Relaxed surfaces of GeMgO3 (C2/m)

Miller indices refer to the conventional cell with roughly a = 12.6 Å, b = 3.0 Å, c = 5.8 Å, beta = 102.5°. A slab's termination, or an adsorbate's site, needn't be the most stable one. Unless it was free, the lattice is the bulk crystal's, which may come from another functional.

A (100) slab (6 Ge, 6 Mg and 18 O atoms), relaxed in PBEsol:
30
Lattice="3.0379 0 0 0 5.7976 0 0 0 32.5547" pbc="T T F"
O 0 2.822 7.087
Ge 1.519 3.015 8.023
O 1.519 4.635 8.689
Mg 0 0.113 9.004
O 1.519 1.568 9.077
O 0 0.295 11.066
Mg 1.519 1.776 11.161
O 0 3.095 11.238
Ge 0 4.624 12.021
O 1.519 4.713 13.022
O 1.519 1.701 13.339
Ge 0 1.786 14.348
O 0 3.33 15.107
Mg 1.519 4.65 15.159
O 0 0.308 15.291
O 1.519 4.823 17.263
Mg 0 0.481 17.395
O 1.519 1.8 17.448
Ge 1.519 3.344 18.207
O 0 3.43 19.215
O 0 0.418 19.533
Ge 1.519 0.507 20.534
O 1.519 2.036 21.317
Mg 0 3.354 21.394
O 1.519 4.835 21.489
O 0 3.562 23.477
Mg 1.519 5.017 23.551
O 0 0.496 23.866
Ge 0 2.116 24.532
O 1.519 2.308 25.468
